Relaxed point defects in Hf2TaGe2 (P4/mbm)

Each is one defect in a periodic cell, named by the atoms that it adds and removes. Nearby atoms may have rearranged, and its site needn't be the most stable one. Unless it was free, the lattice is the bulk crystal's, which may come from another functional.

One Hf vacancy (Ge24Hf23Ta12), relaxed in r2SCAN:
59
Lattice="6.9158 6.9158 0 -6.9158 6.9158 0 0 0 11.2024" pbc="T T T"
Ta 0.001 0.011 0.007
Ge 0.918 2.595 0.035
Ta -3.447 3.459 0.007
Ge -0.862 4.376 0.035
Ge 2.455 5.913 0.163
Hf -1.214 2.244 1.867
Hf -2.258 5.733 1.867
Hf 4.656 5.705 1.867
Hf -4.641 8.115 1.867
Hf 2.247 8.113 1.867
Hf -1.201 9.172 1.867
Hf 1.203 11.577 1.867
Ge 2.455 5.913 3.571
Ta 0.001 0.011 3.727
Ge 0.918 2.595 3.699
Ta -3.447 3.459 3.727
Ge -0.862 4.376 3.699
Ge -4.358 6.015 3.738
Ge -2.555 7.818 3.748
Ge 4.33 7.788 3.74
Ge 0.903 9.475 3.737
Ge -0.898 11.277 3.737
Ta 0.001 6.93 3.752
Ta -3.444 10.374 3.752
Hf -1.185 2.273 5.575
Hf 1.21 4.668 5.595
Hf -2.26 5.703 5.596
Hf 4.645 5.723 5.589
Hf -4.671 8.113 5.596
Hf 2.265 8.103 5.589
Hf -1.194 9.179 5.619
Hf 1.199 11.573 5.597
Ta 0 0.001 7.468
Ge 0.899 2.56 7.468
Ta -3.457 3.458 7.468
Ge -0.898 4.357 7.468
Ge -4.359 6.015 7.468
Ge 2.564 6.022 7.468
Ta -0.002 6.922 7.468
Ge -2.565 7.809 7.468
Ge 4.372 7.83 7.468
Ge 0.916 9.473 7.468
Ta -3.452 10.372 7.468
Ge -0.901 11.29 7.468
Hf 1.21 4.668 9.342
Hf -2.26 5.703 9.34
Hf 4.645 5.723 9.347
Hf -4.671 8.113 9.34
Hf 2.265 8.103 9.347
Hf -1.194 9.179 9.317
Hf 1.199 11.573 9.339
Hf -1.185 2.273 9.362
Ge -4.358 6.015 11.199
Ta 0.001 6.93 11.184
Ge -2.555 7.818 11.189
Ge 4.33 7.788 11.197
Ge 0.903 9.475 11.2
Ta -3.444 10.374 11.184
Ge -0.898 11.277 11.2

One Ta vacancy (Ge24Hf24Ta11), relaxed in r2SCAN:
59
Lattice="6.9158 6.9158 0 -6.9158 6.9158 0 0 0 11.2024" pbc="T T T"
Ge 0.886 2.539 0
Ta -3.458 3.458 0
Ta 3.458 3.458 0
Ge -0.887 4.355 0
Ge -4.377 6.03 0
Ge 2.561 6.029 0
Ta 0 6.916 0
Ge -2.561 7.802 0
Ge 4.377 7.801 0
Ge 0.887 9.476 0
Ge -0.886 11.292 0
Hf -1.197 2.265 1.866
Hf 1.202 4.659 1.851
Hf -2.257 5.714 1.851
Hf 4.651 5.719 1.866
Hf -4.651 8.113 1.866
Hf 2.257 8.118 1.851
Hf -1.202 9.173 1.851
Hf 1.197 11.567 1.866
Ge 0.901 2.551 3.735
Ta -3.458 3.458 3.699
Ta 3.458 3.458 3.699
Ge -0.901 4.359 3.725
Ge -4.364 6.015 3.735
Ge 2.557 6.015 3.725
Ta 0 6.916 3.725
Ge -2.557 7.816 3.725
Ge 4.364 7.816 3.735
Ge 0.901 9.473 3.725
Ge -0.901 11.28 3.735
Ta 0 0 3.863
Hf -1.204 2.276 5.601
Hf 1.199 4.661 5.601
Hf -2.255 5.717 5.601
Hf 4.639 5.712 5.601
Hf -4.639 8.12 5.601
Hf 2.255 8.115 5.601
Hf -1.199 9.171 5.601
Hf 1.204 11.555 5.601
Ta 0 0 7.339
Ge 0.901 2.551 7.467
Ta -3.458 3.458 7.503
Ta 3.458 3.458 7.503
Ge -0.901 4.359 7.478
Ge -4.364 6.015 7.467
Ge 2.557 6.015 7.478
Ta 0 6.916 7.477
Ge -2.557 7.816 7.478
Ge 4.364 7.816 7.467
Ge 0.901 9.473 7.478
Ge -0.901 11.28 7.467
Hf -1.197 2.265 9.336
Hf 4.651 5.719 9.336
Hf -4.651 8.113 9.336
Hf 1.197 11.567 9.336
Hf 1.202 4.659 9.352
Hf -2.257 5.714 9.352
Hf 2.257 8.118 9.352
Hf -1.202 9.173 9.352

One Ge vacancy (Ge23Hf24Ta12), relaxed in r2SCAN:
59
Lattice="6.9158 6.9158 0 -6.9158 6.9158 0 0 0 11.2024" pbc="T T T"
Ge 0.906 2.557 0
Ta -3.459 3.459 0
Ta 3.444 3.458 0
Ge -0.901 4.364 0
Ge -4.36 6.014 0
Ta -6.915 6.915 0
Ta 0 6.902 0
Ge 4.271 7.729 0
Ge -2.551 7.823 0
Ge 0.898 9.457 0
Ge -0.917 11.271 0
Hf -1.207 2.251 1.826
Hf 1.226 4.684 1.798
Hf -2.265 5.718 1.857
Hf 4.658 5.718 1.855
Hf -4.655 8.109 1.857
Hf 2.26 8.116 1.855
Hf -1.196 9.178 1.867
Hf 1.197 11.571 1.86
Ge 0.902 2.569 3.714
Ta 3.459 3.461 3.721
Ge -0.889 4.36 3.714
Ge -4.359 6.015 3.736
Ge 2.561 6.019 3.697
Ta 0.003 6.917 3.721
Ta 6.91 6.915 3.713
Ge -2.554 7.82 3.731
Ge 4.369 7.827 3.734
Ge 0.906 9.47 3.732
Ta 3.458 10.368 3.713
Ge -0.904 11.279 3.732
Hf -1.187 2.271 5.601
Hf 1.206 4.664 5.601
Hf -2.244 5.72 5.601
Hf 4.652 5.727 5.601
Hf -4.653 8.129 5.601
Hf 2.269 8.11 5.601
Hf -1.195 9.179 5.601
Hf 1.199 11.572 5.601
Ge 0.902 2.569 7.489
Ta 3.459 3.461 7.481
Ge -0.889 4.36 7.489
Ge -4.359 6.015 7.466
Ge 2.561 6.019 7.505
Ta 0.003 6.917 7.481
Ta 6.91 6.915 7.49
Ge -2.554 7.82 7.472
Ge 4.369 7.827 7.469
Ge 0.906 9.47 7.47
Ta 3.458 10.368 7.49
Ge -0.904 11.279 7.47
Hf -2.265 5.718 9.345
Hf 4.658 5.718 9.347
Hf -4.655 8.109 9.345
Hf 2.26 8.116 9.347
Hf -1.196 9.178 9.335
Hf 1.197 11.571 9.342
Hf -1.207 2.251 9.376
Hf 1.226 4.684 9.404
